Relaxed point defects in CuHg2InSe4 (Cm)

Each is one defect in a periodic cell, named by the atoms that it adds and removes. Nearby atoms may have rearranged, and its site needn't be the most stable one. Unless it was free, the lattice is the bulk crystal's, which may come from another functional.

One Se vacancy (Cu6Hg12In6Se23), relaxed in r2SCAN+rVV10:
47
Lattice="4.4582 -6.2945 6.46 4.4582 6.2945 6.46 -24.577 0 -13.0041" pbc="T T T"
Hg -22.26 -2.203 -10.324
Hg -22.26 2.203 -10.324
Se -18.251 -2.081 -8.268
Se -18.251 2.081 -8.268
Cu -20.035 -2.077 -6.592
Cu -20.035 2.077 -6.592
Cu -11.833 0 -6.191
Se -16.19 -2.06 -4.792
Se -16.19 2.06 -4.792
Hg -17.678 0 -3.843
Hg -9.896 -2.064 -3.716
Hg -9.896 2.064 -3.716
In -13.958 -2.129 -3.43
In -13.958 2.129 -3.43
Se -6.117 -2.088 -1.762
Se -13.9 0 -1.821
Se -6.117 2.088 -1.762
Se -10.008 -2.263 -1.124
Se -10.008 2.263 -1.124
Hg -10.991 -4.835 -0.942
Hg -10.991 4.835 -0.942
Hg -11.386 0 -0.777
Cu -7.895 -2.038 -0.009
Cu 0.02 0 0.027
Cu -7.895 2.038 -0.009
Se -7.624 -4.156 1.201
Se -7.624 4.156 1.201
Se -7.653 0 1.26
Se -11.909 0 1.879
Se -4.103 -1.962 2.017
Se -4.103 1.962 2.017
In -9.583 0 3.024
In -1.716 -2.105 3.051
In -1.716 2.105 3.051
Hg -5.66 0 3.2
Se -1.595 0 4.698
Se 2.39 -2.178 5.296
Se 2.39 2.178 5.296
Hg 0.975 0 5.574
Hg 0.798 -4.233 5.774
Hg 0.798 4.233 5.774
Se 4.597 -4.174 7.669
Se 4.681 0 7.67
Se 4.597 4.174 7.669
Se 0.499 0 8.312
In 2.826 0 9.495
Se 6.827 0 11.763

Na in place of one Hg atom (Cu6Hg11In6NaSe24, charge +1), relaxed in r2SCAN+rVV10:
48
Lattice="4.4582 -6.2945 6.46 4.4582 6.2945 6.46 -11.2025 -6.2945 6.376" pbc="T T T"
Cu -0.03 0.002 0.078
In -1.74 -2.061 3.005
Se -1.636 -4.187 4.638
Se -1.719 0.001 4.607
Se -5.44 -4.209 5.289
Se 2.489 -2.184 5.396
Na 0.858 -0.014 5.434
Se 2.478 2.169 5.404
Hg 0.806 -4.136 5.647
Cu -3.382 -0.001 6.438
Cu -3.355 -4.176 6.454
Se -3.159 -6.294 7.625
Se 4.707 -4.207 7.745
Se -3.143 -2.079 7.658
Se 4.753 0.002 7.728
Se 4.703 4.208 7.742
Se 0.565 0.002 8.178
Se -7.37 -6.292 8.316
Se 0.411 -4.151 8.317
Hg -0.992 -6.289 9.14
Hg -8.824 -8.4 9.218
Hg -8.822 -4.181 9.226
Hg -0.946 -1.944 9.161
Hg -0.943 1.951 9.162
In -5.044 -6.297 9.428
In -5.048 -2.097 9.439
In 2.72 -4.232 9.465
In 2.78 -0.001 9.465
Se -4.982 -8.391 11.07
Se -4.983 -4.2 11.071
Se 2.827 -2.105 11.099
Se -5.023 -0.001 11.095
Se -0.998 -6.293 11.729
Se -0.979 -2.088 11.748
Se 6.812 0.001 11.853
Hg -2.528 -8.394 12.037
Hg -2.531 -4.192 12.041
Hg 5.271 -2.157 12.112
Hg -2.565 -0.004 12.099
Cu -6.668 -8.402 12.917
Cu -6.674 -4.184 12.915
Cu 1.107 -2.118 12.913
Se 1.318 -4.215 14.117
Se -2.888 -8.402 14.73
Se -2.887 -4.184 14.732
Se 4.867 -2.136 14.78
Hg -4.282 -6.292 15.651
In -0.588 -4.205 15.897

Na in place of one Hg atom (Cu6Hg11In6NaSe24, charge -1), relaxed in r2SCAN+rVV10:
48
Lattice="4.4582 -6.2945 6.46 4.4582 6.2945 6.46 -11.2025 -6.2945 6.376" pbc="T T T"
In -1.633 -2.127 3.037
Se -1.595 -4.206 4.703
Se -1.62 -0.005 4.677
Se -5.503 -4.152 5.277
Se 2.41 -2.082 5.304
Se 2.411 2.089 5.302
Hg 0.842 0.005 5.666
Hg 0.876 -4.177 5.754
Cu -11.15 -6.299 6.399
Cu -3.377 -4.187 6.414
Se -3.334 -6.293 7.551
Se -3.184 -2.102 7.611
Se 4.669 -4.194 7.666
Se 4.652 -0.004 7.696
Se 4.674 4.186 7.666
Se -7.436 -6.293 8.272
Se 0.532 -4.123 8.386
Se 0.473 -0.002 8.355
Na -0.986 -6.31 8.839
Hg -8.846 -8.439 9.103
Hg -8.851 -4.147 9.102
Hg -1.069 -2.103 9.159
Hg -1.073 2.1 9.16
In -5.098 -6.301 9.382
In -5.065 -2.108 9.41
In 2.821 -4.18 9.497
In 2.778 -0.004 9.509
Se -5.026 -8.392 11.053
Se -5.023 -4.207 11.054
Se -5.005 -0.006 11.054
Se 2.861 -2.097 11.161
Se -0.894 -6.29 11.539
Se -1.034 -2.133 11.738
Se 6.86 0.005 11.788
Hg -2.504 -8.246 11.948
Hg -2.5 -4.327 11.943
Hg -2.512 0 12.067
Hg 5.334 -2.108 12.201
Cu -6.702 -8.388 12.862
Cu 1.043 -6.301 12.896
Cu -6.702 -4.21 12.862
Cu 1.091 -2.109 12.888
Se 1.273 -4.202 14.069
Se -2.896 -8.371 14.677
Se -2.893 -4.215 14.675
Se 5.001 -2.191 14.836
Hg -4.39 -6.289 15.583
In -0.606 -4.201 15.87

Na in place of one Hg atom (Cu6Hg11In6NaSe24, atomic moments summing to 0.8 μB), relaxed in r2SCAN+rVV10:
48
Lattice="4.4582 -6.2945 6.46 4.4582 6.2945 6.46 -11.2025 -6.2945 6.376" pbc="T T T"
In -1.63 -2.125 3.038
Se -1.582 -4.202 4.702
Se -1.61 -0.004 4.677
Se -5.527 -4.14 5.257
Se 2.412 -2.088 5.303
Se 2.412 2.09 5.304
Hg 0.851 0.001 5.631
Hg 0.888 -4.18 5.776
Cu -11.153 -6.298 6.391
Cu -3.428 -4.165 6.378
Se -3.379 -6.292 7.514
Se -3.145 -2.109 7.633
Se 4.668 -4.192 7.662
Se 4.666 -0.003 7.69
Se 4.67 4.186 7.66
Se -7.475 -6.295 8.27
Se 0.512 -0.001 8.335
Se 0.528 -4.177 8.399
Na -1.072 -6.304 8.881
Hg -8.863 -8.463 9.107
Hg -8.864 -4.128 9.107
Hg -0.966 -2.101 9.132
Hg -0.972 2.099 9.134
In -5.146 -6.297 9.37
In -5.058 -2.102 9.412
In 2.825 -4.18 9.499
In 2.806 -0.004 9.519
Se -5.028 -8.385 11.043
Se -5.027 -4.209 11.045
Se -4.994 -0.004 11.052
Se 2.876 -2.099 11.16
Se -0.873 -6.296 11.574
Se -1.061 -2.155 11.715
Se 6.864 0.003 11.781
Hg -2.538 -8.223 11.974
Hg -2.534 -4.363 11.969
Hg -2.516 -0.004 12.09
Hg 5.348 -2.109 12.229
Cu 1.036 -2.123 12.844
Cu -6.708 -8.386 12.858
Cu 1.04 -6.296 12.932
Cu -6.709 -4.211 12.859
Se 1.311 -4.187 14.091
Se -2.885 -8.376 14.682
Se -2.884 -4.213 14.678
Se 4.991 -2.129 14.854
Hg -4.383 -6.292 15.582
In -0.601 -4.204 15.871

One interstitial H atom (Cu6HHg12In6Se24, charge +1), loosely relaxed in r2SCAN+rVV10:
49
Lattice="4.4582 -6.2945 6.46 4.4582 6.2945 6.46 -11.2025 -6.2945 6.376" pbc="T T T"
In -1.707 -2.12 3.017
Se -1.615 -4.204 4.666
Se -1.65 -0.01 4.652
Se -5.369 -4.122 5.263
Se 2.444 2.019 5.334
Se 2.388 -2.095 5.412
Hg 0.853 -4.246 5.643
Hg 0.78 -0.014 5.683
Cu -3.296 -4.198 6.483
Cu -3.331 0.004 6.471
Se -3.125 -6.293 7.635
Se 4.596 -4.197 7.617
Se -3.162 -2.091 7.636
Se 4.623 4.195 7.644
Se 4.687 0.001 7.694
Se -7.247 -6.425 8.26
Se 0.444 -4.191 8.315
Se 0.476 0.007 8.357
Hg -1.046 2.115 9.127
Hg -1.008 -6.293 9.19
Hg -9.181 -3.941 9.236
Hg -1.032 -2.1 9.174
Hg -9.135 -8.501 9.28
In -5.046 -2.121 9.421
In -4.915 -6.276 9.498
In 2.731 -4.2 9.478
In 2.794 -0.014 9.484
Se -4.989 -8.4 11.084
Se -4.976 -4.186 11.093
Se 2.851 -2.115 11.131
Se -5.025 -0.005 11.054
Se 6.864 -0.029 11.733
Se -0.974 -6.258 11.769
Se -0.984 -2.01 11.756
Hg -2.518 0.16 11.807
Hg -2.52 -8.356 12.029
Hg -2.487 -4.142 12.07
Hg 5.338 -2.139 12.11
Cu -6.724 -0.014 12.844
Cu -6.678 -8.357 12.869
Cu -6.66 -4.215 12.887
Cu 1.127 -2.084 12.91
Se 1.268 -4.184 14.087
H -2.342 -1.434 14.248
Se -2.892 -8.505 14.723
Se -2.944 -4.138 14.758
Se 4.925 -2.089 14.766
Hg -4.309 -6.328 15.515
In -0.62 -4.194 15.877

One interstitial H atom (Cu6HHg12In6Se24, charge -1), loosely relaxed in r2SCAN+rVV10:
49
Lattice="4.4582 -6.2945 6.46 4.4582 6.2945 6.46 -11.2025 -6.2945 6.376" pbc="T T T"
In -1.708 -2.098 3.017
Se -1.636 -4.204 4.64
Se -1.625 0.018 4.643
Se -5.459 -4.196 5.327
Se 2.414 2.101 5.268
Se 2.374 -2.102 5.359
Hg 0.85 0.027 5.637
Hg 0.809 -4.195 5.697
Cu -3.317 0.046 6.44
Cu -3.307 -4.203 6.462
Cu 4.435 2.099 6.6
Se -3.091 -6.345 7.567
Se 4.678 -4.201 7.612
Se -3.102 -2.062 7.568
Se 4.622 -0.036 7.683
Se 4.617 4.229 7.685
Se -7.448 -6.396 8.273
Se 0.45 0.022 8.326
H -5.23 -4.187 8.357
Se 0.462 -4.191 8.374
Hg -8.796 -4.196 9.026
Hg -8.928 -8.47 9.154
Hg -1.063 -6.3 9.2
In -5.083 -5.907 9.229
In -5.087 -2.511 9.229
Hg -1.072 -2.077 9.195
Hg -1.08 2.103 9.218
In 2.817 -4.206 9.422
In 2.751 -0.016 9.473
Se -5.03 -8.261 10.932
Se -5.027 -0.151 10.931
Se 2.832 -2.128 11.099
Se -4.978 -4.206 11.326
Se -0.978 -6.349 11.775
Se -0.977 -2.042 11.769
Se 6.831 0.005 11.823
Hg -2.653 -8.427 12.04
Hg -2.651 0.035 12.039
Hg -2.441 -4.194 12.085
Hg 5.304 -2.124 12.097
Cu -6.649 -8.402 12.778
Cu -6.649 0.001 12.774
Cu 1.141 -2.154 12.895
Se 1.261 -4.2 14.135
Se -2.988 -8.294 14.735
Se -2.897 -4.198 14.774
Se 4.907 -2.113 14.788
Hg -4.469 -6.216 15.619
In -0.609 -4.207 15.976

One interstitial H atom (Cu6HHg12In6Se24, atomic moments summing to 0.8 μB), loosely relaxed in r2SCAN+rVV10:
49
Lattice="4.4582 -6.2945 6.46 4.4582 6.2945 6.46 -11.2025 -6.2945 6.376" pbc="T T T"
In -1.709 -2.1 3.02
Se -1.618 -4.204 4.637
Se -1.617 0.016 4.641
Se 2.406 2.097 5.248
Se -5.477 -4.196 5.317
Se 2.377 -2.102 5.362
Hg 0.849 0.026 5.64
Hg 0.818 -4.198 5.712
Cu -3.341 -4.195 6.422
Cu 4.425 2.095 6.555
Se -3.085 -6.325 7.574
Se 4.683 -4.197 7.612
Se -3.088 -2.068 7.575
Se 4.623 -0.026 7.685
Se 4.623 4.215 7.682
Se -7.449 -6.404 8.28
H -5.233 -4.215 8.344
Se 0.452 0.024 8.326
Se 0.461 -4.192 8.381
Hg -8.777 -4.195 9.008
Hg -8.929 -8.478 9.161
Hg -1.035 -6.306 9.197
In -5.092 -5.908 9.232
In -5.099 -2.507 9.225
Hg -1.04 -2.072 9.193
Hg -1.059 2.102 9.209
In 2.814 -4.205 9.428
In 2.749 -0.016 9.478
Se -5.023 -8.261 10.933
Se -5.022 -0.143 10.936
Se 2.84 -2.127 11.099
Se -4.962 -4.204 11.316
Se -0.981 -6.348 11.774
Se -0.981 -2.047 11.769
Se 6.834 0 11.827
Hg -2.665 -8.421 12.062
Hg -2.45 -4.196 12.107
Hg 5.303 -2.128 12.1
Hg -2.661 0.028 12.062
Cu -6.652 -8.395 12.778
Cu -6.652 -0.001 12.78
Cu 1.121 -6.253 12.898
Cu 1.119 -2.137 12.895
Se 1.266 -4.195 14.135
Se -2.997 -8.28 14.739
Se -2.902 -4.201 14.78
Se 4.909 -2.116 14.787
Hg -4.477 -6.209 15.627
In -0.619 -4.204 15.98

One interstitial Na atom (Cu6Hg12In6NaSe24, charge -1), relaxed in r2SCAN+rVV10:
49
Lattice="4.4582 -6.2945 6.46 4.4582 6.2945 6.46 -11.2025 -6.2945 6.376" pbc="T T T"
In -1.756 -2.099 3.167
Se -1.643 -4.327 4.61
Se -1.64 0.129 4.611
Se -5.48 -4.215 5.327
Se 2.329 -2.1 5.33
Se 2.312 2.055 5.35
Hg 0.713 -4.123 5.766
Hg 0.715 -0.08 5.77
Cu -3.371 -4.264 6.449
Cu 4.404 -6.224 6.639
Cu 4.405 2.023 6.625
Se -2.53 -2.108 6.931
Se -3.261 -6.305 7.688
Se 4.645 -4.11 7.693
Se 4.641 -0.091 7.69
Se 4.545 4.193 7.762
Se -7.423 -6.292 8.315
Se 0.474 -4.222 8.414
Se 0.464 0.032 8.415
Hg -8.907 -8.387 9.117
Hg -8.829 -4.076 9.082
Hg -1.142 -2.096 9.133
Hg -1.11 -6.291 9.201
In -4.331 -2.104 9.232
Hg -1.135 2.098 9.195
In -5.138 -6.287 9.512
In 2.813 -4.106 9.483
In 2.806 -0.092 9.477
Se -5.019 -8.396 11.084
Na -7.044 -2.098 11.125
Se -5.115 -4.337 11.217
Se 2.773 -2.095 11.21
Se -5.118 0.138 11.219
Se -1.077 -2.1 11.721
Se -1.027 -6.279 11.793
Se 6.775 0.046 11.808
Hg -2.574 -8.398 12.127
Hg -2.65 -4.212 12.081
Hg -2.649 0.014 12.066
Hg 5.262 -2.095 12.193
Cu -6.752 -8.396 12.788
Cu 1.083 -6.249 12.911
Cu 0.997 -2.098 12.922
Se 1.183 -4.194 14.137
Se -2.722 -8.392 14.807
Se -2.975 -4.2 14.783
Se 4.873 -2.101 14.873
Hg -4.381 -6.425 15.539
In -0.687 -4.213 15.971

One interstitial Na atom (Cu12Hg24In12NaSe48, charge +1), relaxed in r2SCAN+rVV10:
97
Lattice="6.7444 0 -12.836 3.3722 12.589 -6.418 15.6607 0 0.0841" pbc="T T T"
Cu 10.168 12.574 -19.19
Se 10.314 10.472 -18.022
Se 21.783 10.484 -17.303
Se 13.966 12.546 -17.345
Hg 12.463 10.451 -16.519
Hg 20.297 12.572 -16.459
Hg 20.315 8.398 -16.439
In 16.289 8.389 -16.201
In 16.27 12.582 -16.179
In 24.086 10.473 -16.146
Se 8.476 4.182 -14.571
Se 16.339 6.293 -14.562
Se 8.49 8.382 -14.574
Se 8.442 12.569 -14.583
Se 16.323 10.475 -14.547
Se 20.343 4.181 -13.855
Se 12.523 6.267 -13.879
Se 20.357 8.38 -13.853
Se 12.549 10.438 -13.923
Se 20.328 12.571 -13.869
Hg 10.968 4.177 -13.684
Hg 18.81 2.078 -13.588
Hg 18.813 6.286 -13.589
Hg 10.976 8.358 -13.635
Hg 18.801 10.465 -13.583
Hg 10.865 12.376 -13.564
Cu 14.652 2.065 -12.779
Cu 6.791 4.183 -12.774
Cu 14.655 6.299 -12.777
Cu 6.8 8.372 -12.773
Cu 6.759 12.571 -12.772
Cu 14.643 10.445 -12.748
Se 14.951 4.18 -11.668
Se 14.779 -0.001 -11.562
Se 6.972 2.086 -11.602
Se 6.977 6.276 -11.601
Se 14.781 8.362 -11.559
Se 6.945 10.475 -11.606
Se 14.811 12.525 -11.556
Se 18.439 2.054 -10.886
Se 10.644 4.167 -10.889
Se 18.447 6.311 -10.886
Se 10.595 8.407 -10.929
Se 18.416 10.47 -10.886
Se 10.581 12.587 -10.886
Hg 9.095 2.004 -10.054
Hg 9.126 6.337 -10.08
Hg 9.082 10.486 -10.086
Hg 17.06 4.187 -10.032
Hg 16.932 8.382 -10.043
Hg 16.948 12.556 -10.015
In 13.085 4.18 -9.936
In 12.897 8.364 -9.764
In 12.914 12.558 -9.779
In 20.744 2.086 -9.726
In 20.754 6.276 -9.723
In 20.72 10.475 -9.727
Se 12.942 2.122 -8.154
Se 5.098 4.18 -8.16
Se 12.938 6.235 -8.158
Se 5.073 8.376 -8.161
Se 5.115 12.566 -8.154
Se 12.948 10.467 -8.128
Na 10.677 4.166 -8.026
Se 9.051 6.36 -7.452
Se 16.956 8.379 -7.451
Se 9.174 10.495 -7.494
Se 9.048 1.989 -7.428
Se 16.947 4.185 -7.448
Se 16.979 12.569 -7.429
Hg 7.499 8.552 -7.156
Hg 15.425 10.483 -7.164
Hg 7.601 12.582 -7.216
Hg 15.427 2.076 -7.146
Hg 7.555 4.179 -7.129
Hg 15.418 6.293 -7.15
Cu 3.393 4.18 -6.366
Cu 3.389 8.375 -6.355
Cu 11.209 6.344 -6.262
Cu 11.271 10.502 -6.328
Cu 11.209 2.015 -6.242
Se 3.567 2.084 -5.191
Se 3.57 6.276 -5.188
Se 11.427 4.182 -5.122
Se 11.435 8.417 -5.144
Se 15.046 2.066 -4.456
Se 7.192 4.187 -4.453
Se 15.046 6.301 -4.458
Se 7.215 8.35 -4.478
Hg 5.687 2.079 -3.646
Hg 13.639 4.184 -3.613
Hg 5.684 6.29 -3.635
In 17.359 2.078 -3.297
In 9.521 4.184 -3.348
In 17.358 6.286 -3.299
Se 9.593 2.069 -1.728
Se 5.778 2.085 -1.053

One interstitial O atom (Cu6Hg12In6OSe24, charge -2), loosely relaxed in r2SCAN+rVV10:
49
Lattice="4.4582 -6.2945 6.46 4.4582 6.2945 6.46 -11.2025 -6.2945 6.376" pbc="T T T"
In -1.648 -2.105 3.106
Se -1.608 -4.322 4.563
Se -1.612 0.117 4.562
Se -5.464 -4.139 5.329
Se 2.386 -2.092 5.251
Se 2.432 2.05 5.392
Hg 0.773 -4.119 5.712
Hg 0.775 -0.062 5.699
Cu -3.279 -4.196 6.358
Cu -3.286 -0.002 6.352
Cu 4.283 -2.101 6.842
Se -3.223 -6.273 7.647
Se 4.852 -4.379 7.612
Se -3.08 -2.099 7.556
Se 4.844 0.171 7.622
Se 4.647 4.196 7.696
O 2.871 -2.106 8.222
Se -7.278 -6.301 8.277
Se 0.426 -4.356 8.37
Se 0.426 0.143 8.361
Hg -0.841 -2.103 9.013
Hg -8.845 -8.378 9.069
Hg -1.104 -6.402 9.185
Hg -8.848 -4.263 9.202
Hg -1.096 2.182 9.198
In 2.843 -3.875 9.312
In -4.955 -2.114 9.331
In 2.838 -0.34 9.316
In -5.024 -6.365 9.52
Se -4.923 -4.16 11.025
Se -4.91 -0.06 11.019
Se -5.167 -8.401 11.256
Se 2.875 -2.107 11.401
Se -0.9 -2.111 11.652
Se -1.01 -6.37 11.777
Se 6.892 0.061 11.852
Hg -2.453 -4.187 12.045
Hg 5.398 -2.088 12.117
Hg -2.443 -0.036 12.052
Hg -2.685 -8.406 12.182
Cu -6.613 -4.102 12.802
Cu -6.605 -0.102 12.785
Cu 1.089 -2.112 13.031
Se 1.243 -4.237 14.118
Se -2.822 -4.17 14.734
Se 4.982 -2.106 14.829
Se -2.89 -8.378 14.864
Hg -4.401 -6.19 15.666
In -0.57 -4.15 15.979

One interstitial O atom (Cu6Hg12In6OSe24), loosely relaxed in r2SCAN+rVV10:
49
Lattice="4.4582 -6.2945 6.46 4.4582 6.2945 6.46 -11.2025 -6.2945 6.376" pbc="T T T"
In -1.798 -2.243 2.992
Se -1.549 -4.276 4.684
Se -1.853 -0.244 4.699
O 0.771 1.391 4.708
Se 2.247 2.451 4.934
Se 2.425 -2.047 5.207
Se -5.409 -4.185 5.293
Hg 0.871 -4.105 5.879
Hg 0.456 -0.571 5.92
Cu 4.14 2.004 6.349
Cu -11.132 -6.284 6.372
Cu -3.285 -4.221 6.428
Cu -3.528 -0.105 6.495
Se -3.148 -6.3 7.65
Se 4.758 -4.195 7.619
Se 4.542 -0.01 7.605
Se 4.463 4.142 7.551
Se -3.101 -2.168 7.673
Se -7.402 -6.284 8.292
Se 0.912 -4.17 8.514
Se 0.444 0.037 8.455
Hg -8.53 -3.89 8.658
Hg -9.132 -8.333 9.027
Hg -0.879 -6.042 9.021
Hg -0.878 -2.277 9.142
Hg -1.259 2.061 9.187
In -5.069 -6.291 9.402
In -4.998 -2.114 9.44
In 2.786 -0.103 9.53
In 3.486 -4.372 9.897
Se -5.037 -8.41 11.03
Se -5.133 -4.209 11.078
Se -4.966 -0.005 11.064
Se 2.877 -2.126 11.212
Se -1.057 -6.243 11.634
Se -1.002 -2.121 11.744
Se 6.931 0.183 11.683
Hg -2.523 -8.389 11.825
Hg -2.632 -4.186 12.057
Hg -2.496 -0.003 12.083
Hg 5.302 -1.733 12.275
Cu -6.731 -8.415 12.829
Cu 1.093 -2.101 12.922
Se 1.177 -4.252 14.038
Se -2.724 -8.038 14.567
Se -2.989 -4.064 14.725
Se 4.79 -2.147 14.828
Hg -4.538 -6.157 15.494
In -0.69 -4.228 15.863

One interstitial O atom (Cu6Hg12In6OSe24, charge -1, atomic moments summing to 0.9 μB), loosely relaxed in r2SCAN+rVV10:
49
Lattice="4.4582 -6.2945 6.46 4.4582 6.2945 6.46 -11.2025 -6.2945 6.376" pbc="T T T"
In -1.674 -2.111 3.121
Se -1.606 -4.323 4.58
Se -1.61 0.113 4.566
Se 2.36 -2.077 5.228
Se -5.447 -4.147 5.328
Se 2.396 2.075 5.384
Hg 0.775 -4.122 5.712
Hg 0.765 -0.037 5.717
Cu -3.271 -4.217 6.379
Cu -3.278 0.006 6.364
Cu 4.29 -2.119 6.822
Se 4.855 -4.399 7.609
Se -3.08 -2.101 7.553
Se 4.848 0.173 7.622
Se -3.216 -6.288 7.692
Se 4.616 4.182 7.709
O 2.977 -2.116 8.199
Se -7.304 -6.303 8.27
Se 0.453 -4.33 8.368
Se 0.45 0.115 8.374
Hg -8.864 -8.378 9.045
Hg -0.871 -2.107 9.031
Hg -1.071 -6.393 9.197
Hg -8.82 -4.238 9.199
Hg -1.074 2.182 9.199
In 2.856 -3.909 9.317
In -4.938 -2.11 9.346
In 2.854 -0.321 9.318
In -5.064 -6.317 9.515
Se -4.931 -4.154 11.049
Se -4.919 -0.062 11.042
Se -5.106 -8.398 11.223
Se 2.829 -2.108 11.36
Se -0.908 -2.103 11.663
Se -0.999 -6.348 11.783
Se 6.873 0.057 11.831
Hg -2.45 -4.18 12.034
Hg -2.441 -0.025 12.039
Hg 5.351 -2.062 12.098
Hg -2.625 -8.401 12.189
Cu -6.66 -4.108 12.786
Cu -6.643 -0.13 12.788
Cu 1.08 -2.111 13.035
Se 1.238 -4.23 14.155
Se -2.846 -4.164 14.726
Se 4.974 -2.105 14.813
Se -2.868 -8.385 14.857
Hg -4.353 -6.228 15.645
In -0.61 -4.192 15.979

One interstitial N atom (Cu6Hg12In6NSe24, charge -3), loosely relaxed in r2SCAN+rVV10:
49
Lattice="4.4582 -6.2945 6.46 4.4582 6.2945 6.46 -11.2025 -6.2945 6.376" pbc="T T T"
In -1.655 -2.153 3.077
Se -1.52 0.031 4.585
Se -1.722 -4.197 4.835
Se 2.395 2.102 5.172
Se 2.305 -2.173 5.342
Hg 0.912 0.008 5.825
Hg 0.68 -4.19 5.93
Se -5.441 -4.213 6.086
Cu -3.041 -4.191 7.011
Se 4.711 -4.203 7.542
Se -2.851 -6.537 7.643
Se -2.857 -1.856 7.648
Se 4.573 -0.02 7.606
Se 4.564 4.199 7.609
N -4.891 -4.194 7.858
Se -7.517 -6.477 8.226
Se 0.509 0.26 8.426
Se 0.491 3.939 8.444
Se 0.45 -4.171 8.58
Hg -8.674 -4.197 8.921
Hg -9.027 -8.472 9.141
In -5.066 -6 9.072
In -5.076 -2.395 9.075
Hg -0.846 -6.539 9.311
Hg -0.879 -1.788 9.336
In 2.893 -4.2 9.381
In 2.81 0.043 9.533
Hg -1.594 2.07 9.681
Se -5.138 -8.299 10.806
Se -5.154 -0.105 10.81
Se 2.952 -2.135 11.042
Se -4.99 -4.2 11.122
Hg -2.728 -8.603 11.841
Se 6.754 0.08 11.812
Se -1.054 -6.432 11.867
Hg -2.466 -4.217 11.925
Se -1.059 -1.99 11.879
Hg -2.738 0.176 11.85
Hg 5.373 -2.104 12.311
Cu -6.698 -8.407 12.706
Cu 1.186 -6.242 12.748
Cu 1.195 -2.138 12.728
Cu -6.755 -4.206 12.809
Se 1.111 -4.186 13.903
Se -3.055 -4.202 14.648
Se -3.065 -8.214 14.671
Hg -4.57 -6.226 15.612
In -0.712 -4.204 15.741
Cu -2.251 -6.295 19.179

One interstitial N atom (Cu6Hg12In6NSe24, charge -1), loosely relaxed in r2SCAN+rVV10:
49
Lattice="4.4582 -6.2945 6.46 4.4582 6.2945 6.46 -11.2025 -6.2945 6.376" pbc="T T T"
In -1.601 -2.098 3.026
Se -1.629 -4.213 4.654
Se -1.621 -0.001 4.697
Se 2.331 -1.962 5.243
Se 2.549 2.161 5.174
Se -5.41 -4.295 5.277
Hg 0.847 -4.089 5.663
Hg 0.871 0.22 5.729
Cu -3.306 -4.337 6.466
Cu 4.404 -2.034 6.45
Cu -3.342 -0.116 6.481
Se 4.421 -4.168 7.571
Se -3.031 -6.417 7.66
Se -3.353 -2.251 7.656
Se 4.563 0.061 7.653
Se 4.708 4.289 7.684
Se -7.624 -5.708 7.918
Se 0.409 -4.13 8.339
Se 0.386 -0.113 8.358
N -6.228 -5.13 8.922
Hg -9.208 -3.705 9.021
Hg -8.737 -7.746 9.078
In -5.428 -3.115 9.13
Hg -0.887 -6.322 9.172
Hg -1.023 2.073 9.156
Hg -1.36 -2.206 9.265
In 2.691 -4.207 9.511
In 2.707 -0.015 9.481
In -4.706 -6.33 9.684
Se -5.077 -0.251 10.885
Se -5.002 -8.49 11.139
Se 2.926 -2.112 11.125
Se -4.639 -4.24 11.401
Se 6.843 0.1 11.731
Se -0.959 -6.435 11.752
Se -0.813 -2.01 11.768
Hg -2.659 -0.108 11.803
Hg 5.431 -2.074 12.105
Hg -2.542 -8.568 12.234
Hg -2.149 -4.191 12.329
Cu -6.652 0.016 12.712
Cu -6.577 -4.104 12.877
Cu 1.288 -2.203 12.947
Se 1.265 -4.297 14.127
Se -3.014 -8.048 14.809
Se 5.009 -2.157 14.775
Se -2.883 -3.841 14.886
Hg -4.554 -5.8 15.544
In -0.598 -4.349 15.993

One interstitial N atom (Cu6Hg12In6NSe24, charge +1), loosely relaxed in r2SCAN+rVV10:
49
Lattice="4.4582 -6.2945 6.46 4.4582 6.2945 6.46 -11.2025 -6.2945 6.376" pbc="T T T"
In -1.749 -2.186 3.022
Se -1.665 -4.368 4.555
Se -1.615 -0.088 4.668
Se -5.482 -4.192 5.3
Se 2.408 -2.178 5.404
Se 2.364 2.062 5.384
Hg 0.744 -4.253 5.606
Hg 0.846 -0.093 5.713
Cu -3.345 -4.29 6.399
Cu -3.321 -0.069 6.446
Cu 4.409 -6.298 6.502
Cu 4.472 2.235 6.487
Cu 4.513 -1.965 6.673
Se -3.13 -2.186 7.568
Se -3.222 -6.344 7.666
Se 4.64 -4.231 7.682
Se 4.643 4.26 7.741
Se -7.37 -6.292 8.246
Se 0.456 -4.241 8.304
N 4.306 -0.966 8.285
Se 0.349 0.035 8.339
Hg -1.021 -2.141 9.145
Hg -8.904 -8.26 9.215
Hg -1.072 -6.302 9.174
Hg -8.941 -4.306 9.183
Hg -1.09 2.213 9.187
In -4.98 -2.148 9.372
In 2.635 -0.266 9.437
In -5.101 -6.328 9.46
In 2.748 -4.295 9.487
Se -4.995 -4.197 11.049
Se -5.051 -8.429 11.137
Se -5.055 -0.067 11.07
Se 2.682 -2.252 11.203
Se -1.035 -2.111 11.731
Se -0.98 -6.31 11.764
Se 6.746 -0.075 11.835
Hg 5.173 -2.189 12.01
Hg -2.559 0 11.983
Hg -2.563 -8.362 12.086
Hg -2.542 -4.236 12.054
Cu 0.997 -2.155 12.998
Se -5.882 -5.998 13.841
Se 1.246 -4.266 14.11
Se 4.902 -2.083 14.741
Se -2.875 -8.537 14.766
Se -2.885 -4.06 14.763
Hg -3.767 -6.307 15.764
In -0.587 -4.226 15.935
